Relaxed structures from a DFT study of a vacancy of N at the 180° domain wall on (21-30) in wurtzite AlN

They can include metastable forms and reference structures, such as a clean host or a free molecule. Learned potentials proposed many of the starting structures, and made any amorphous part.

The defect with the wall at one place (Al162N161, charge +3), relaxed in r2SCAN+rVV10:
323
Lattice="14.9181 0 0 0 8.2116 0 -0.0002 2.931 27.5021" pbc="T T T"
N 2.647 0.24 0.374
N 7.622 0.24 0.377
N 12.593 0.239 0.376
Al 14.506 0.25 0.378
Al 4.562 0.25 0.379
Al 9.535 0.251 0.382
N 0.16 1.98 0.712
Al 2.075 1.969 0.713
N 5.134 1.98 0.713
Al 7.049 1.97 0.716
N 10.107 1.981 0.717
Al 12.021 1.969 0.716
N 2.645 5.526 1.396
Al 4.565 5.528 1.399
N 7.619 5.527 1.399
Al 9.537 5.528 1.403
N 12.59 5.526 1.398
Al 14.51 5.527 1.399
N 0.175 7.276 1.707
Al 2.061 7.271 1.694
N 5.149 7.276 1.708
Al 7.034 7.271 1.698
N 10.121 7.277 1.713
Al 12.006 7.271 1.698
N 2.659 2.589 2.386
Al 4.549 2.587 2.375
N 7.632 2.59 2.389
Al 9.521 2.588 2.379
N 12.605 2.589 2.39
Al 14.494 2.587 2.374
N 0.174 4.338 2.725
Al 2.065 4.344 2.711
N 5.146 4.339 2.725
Al 7.037 4.345 2.714
N 10.119 4.34 2.731
Al 12.009 4.344 2.715
N 2.656 7.866 3.397
Al 4.552 7.868 3.391
N 7.629 7.867 3.401
Al 9.523 7.868 3.398
N 12.601 7.866 3.403
Al 14.496 7.867 3.39
N 0.17 1.412 3.737
Al 2.067 1.411 3.727
N 5.142 1.413 3.737
Al 7.039 1.411 3.731
N 10.115 1.414 3.744
Al 12.01 1.411 3.732
N 2.655 4.93 4.417
Al 4.552 4.93 4.405
N 7.628 4.931 4.419
Al 9.523 4.931 4.412
N 12.602 4.93 4.422
Al 14.497 4.929 4.404
N 0.17 6.688 4.747
Al 2.069 6.69 4.733
N 5.142 6.689 4.749
Al 7.04 6.69 4.738
Al 12.011 6.689 4.74
N 10.115 6.69 4.759
N 2.655 1.999 5.431
Al 4.553 1.999 5.413
N 7.627 2 5.435
Al 9.523 2 5.422
N 12.601 1.999 5.438
Al 14.497 1.998 5.412
N 0.169 3.753 5.77
Al 2.067 3.756 5.75
N 5.14 3.756 5.768
Al 7.037 3.758 5.755
N 10.114 3.758 5.778
Al 12.008 3.757 5.756
N 2.654 7.279 6.444
Al 4.552 7.279 6.421
N 7.626 7.278 6.448
Al 9.521 7.279 6.434
Al 14.496 7.28 6.414
N 12.601 7.277 6.455
N 0.168 0.824 6.784
Al 2.067 0.825 6.762
N 5.138 0.824 6.782
Al 7.035 0.825 6.767
N 10.112 0.825 6.793
Al 12.006 0.824 6.768
Al 4.55 4.344 7.438
Al 9.517 4.346 7.45
Al 14.493 4.34 7.435
N 2.651 4.344 7.463
N 7.623 4.346 7.466
N 12.599 4.346 7.472
N 0.172 6.098 7.783
Al 2.072 6.102 7.771
N 5.135 6.103 7.79
Al 7.033 6.104 7.778
N 10.111 6.106 7.812
Al 12.001 6.102 7.78
Al 14.491 1.42 8.443
N 2.647 1.415 8.477
Al 4.547 1.414 8.451
N 7.619 1.413 8.481
Al 9.513 1.414 8.463
N 12.598 1.412 8.487
N 0.162 3.174 8.827
Al 2.065 3.173 8.793
N 5.131 3.171 8.812
Al 7.029 3.17 8.793
N 10.106 3.173 8.827
Al 11.996 3.169 8.792
Al 14.491 6.703 9.411
N 2.645 6.691 9.492
Al 4.548 6.696 9.452
N 7.615 6.695 9.494
Al 9.505 6.698 9.477
N 12.601 6.69 9.515
N 0.165 8.446 9.824
N 5.125 8.449 9.826
Al 2.075 8.452 9.806
Al 7.024 8.452 9.811
N 10.107 8.454 9.843
Al 11.992 8.454 9.812
N 2.646 3.763 10.514
Al 4.55 3.76 10.479
N 7.609 3.759 10.508
Al 9.495 3.758 10.493
N 12.584 3.762 10.52
Al 14.471 3.77 10.476
N 0.174 5.521 10.837
Al 2.085 5.518 10.827
N 5.134 5.52 10.825
Al 7.031 5.518 10.821
Al 11.954 5.505 10.814
N 10.081 5.522 10.865
N 2.636 9.042 11.527
Al 4.544 9.041 11.494
N 7.608 9.037 11.524
Al 9.494 9.036 11.511
N 12.601 9.046 11.541
Al 14.492 9.068 11.455
N 5.131 2.582 11.845
Al 7.029 2.584 11.842
Al 11.953 2.592 11.832
N 0.174 2.61 11.863
Al 2.09 2.596 11.851
N 10.081 2.589 11.879
Al 14.356 6.368 12.239
N 2.66 6.123 12.531
Al 9.475 6.101 12.546
Al 4.601 6.169 12.464
N 7.564 6.099 12.556
N 12.588 6.106 12.559
N 0.162 7.899 12.886
Al 2.083 7.877 12.881
N 5.127 7.894 12.882
Al 7.024 7.882 12.875
N 10.08 7.862 12.885
Al 11.951 7.895 12.885
Al 14.362 2.805 13.5
Al 4.604 3.077 13.542
N 2.664 3.143 13.563
N 7.565 3.182 13.563
Al 9.473 3.18 13.56
N 12.588 3.179 13.569
Al 2.784 4.933 13.911
N 4.958 4.934 13.907
Al 6.971 4.932 13.9
N 10.097 4.934 13.906
Al 11.978 4.935 13.908
N 2.646 8.447 14.58
Al 4.55 8.442 14.595
Al 14.469 8.404 14.611
N 7.607 8.456 14.572
Al 9.482 8.452 14.581
N 12.586 8.458 14.575
N 0.172 1.974 14.93
Al 2.083 1.993 14.943
N 5.138 1.98 14.933
Al 7.026 1.992 14.938
N 10.083 2.001 14.91
Al 11.95 1.99 14.955
N 2.689 5.524 15.636
N 7.575 5.51 15.584
Al 9.468 5.52 15.605
N 12.586 5.52 15.607
Al 4.602 5.553 15.721
N 0.18 7.277 15.926
Al 2.11 7.27 15.927
N 5.132 7.292 15.93
Al 7.053 7.281 15.921
N 10.057 7.269 15.907
Al 11.94 7.293 15.903
Al 14.315 5.681 16.116
N 2.65 2.594 16.597
Al 4.577 2.603 16.618
N 7.601 2.59 16.599
Al 9.501 2.607 16.604
N 12.582 2.597 16.587
Al 14.484 2.606 16.615
N 10.064 4.347 16.928
N 0.186 4.32 16.95
Al 2.107 4.321 16.958
N 5.142 4.329 16.966
Al 7.055 4.322 16.96
Al 11.944 4.295 16.954
N 2.193 7.867 17.69
Al 5.255 7.886 17.729
N 7.163 7.862 17.689
Al 10.178 7.877 17.713
N 12.109 7.855 17.665
Al 0.307 7.919 17.753
N 4.673 9.612 18.037
N 9.637 9.615 18.022
Al 12.676 9.584 18.047
N 14.599 9.619 18.026
Al 2.77 9.599 18.058
Al 7.718 9.594 18.055
N 2.197 4.935 18.713
N 7.168 4.937 18.715
Al 10.18 4.944 18.74
N 12.115 4.931 18.689
Al 0.304 4.928 18.793
Al 5.253 4.939 18.761
Al 2.785 6.683 19.041
N 4.662 6.689 19.025
Al 7.736 6.685 19.042
N 9.621 6.693 19.027
Al 12.684 6.68 19.028
N 14.587 6.675 18.981
Al 0.275 10.213 19.725
N 2.163 10.213 19.701
Al 5.256 10.211 19.728
N 7.142 10.212 19.708
Al 10.215 10.211 19.716
N 12.108 10.209 19.695
N 14.59 3.747 20.048
N 9.625 3.751 20.043
Al 12.695 3.754 20.047
Al 2.775 3.75 20.064
N 4.658 3.75 20.051
Al 7.736 3.754 20.061
Al 0.268 7.276 20.736
N 2.162 7.274 20.705
Al 5.251 7.281 20.745
N 7.143 7.278 20.718
Al 10.216 7.28 20.741
N 12.115 7.274 20.705
N 14.596 9.03 21.045
Al 2.757 9.031 21.074
N 4.652 9.035 21.056
Al 7.733 9.034 21.078
N 9.629 9.037 21.054
Al 12.697 9.033 21.07
N 2.164 4.339 21.73
N 7.142 4.342 21.736
N 12.111 4.34 21.725
Al 0.27 4.337 21.762
Al 5.248 4.341 21.761
Al 10.215 4.34 21.753
Al 2.755 6.099 22.082
N 4.651 6.1 22.067
Al 7.73 6.101 22.086
N 9.628 6.1 22.067
Al 12.696 6.098 22.079
N 14.596 6.097 22.058
N 2.163 9.62 22.746
N 12.111 9.62 22.745
Al 0.266 9.617 22.763
Al 5.241 9.62 22.767
N 7.139 9.622 22.752
Al 10.213 9.621 22.765
Al 2.756 3.167 23.097
N 4.651 3.167 23.088
Al 7.73 3.169 23.099
N 9.626 3.168 23.086
Al 12.698 3.167 23.093
N 14.594 3.163 23.085
Al 0.267 6.686 23.77
N 2.163 6.684 23.758
Al 5.241 6.688 23.774
N 7.138 6.686 23.763
Al 10.214 6.687 23.774
N 12.111 6.684 23.757
Al 2.756 8.441 24.107
N 4.651 8.443 24.102
Al 7.729 8.442 24.11
N 9.625 8.444 24.102
Al 12.7 8.441 24.107
N 14.596 8.441 24.098
Al 0.269 3.751 24.791
N 2.159 3.758 24.774
Al 5.244 3.753 24.793
N 7.134 3.759 24.778
Al 10.215 3.754 24.792
N 12.106 3.758 24.773
Al 2.757 5.51 25.124
N 4.647 5.509 25.113
Al 7.731 5.511 25.127
N 9.621 5.509 25.114
Al 12.702 5.51 25.124
N 14.592 5.508 25.109
Al 0.272 9.037 25.805
N 2.157 9.032 25.79
Al 5.246 9.038 25.807
N 7.132 9.033 25.794
Al 10.218 9.038 25.807
N 12.104 9.032 25.791
Al 2.742 10.78 26.101
N 4.661 10.782 26.104
Al 7.716 10.781 26.104
N 9.636 10.783 26.107
Al 12.686 10.78 26.102
N 14.605 10.781 26.103
Al 0.257 6.128 26.785
N 2.171 6.117 26.785
Al 5.231 6.128 26.787
N 7.146 6.118 26.788
Al 10.203 6.128 26.789
N 12.119 6.116 26.787
Al 2.744 7.847 27.122
Al 7.718 7.848 27.125
Al 12.689 7.847 27.123
N 4.658 7.857 27.125
N 9.633 7.858 27.128
N 14.603 7.857 27.124
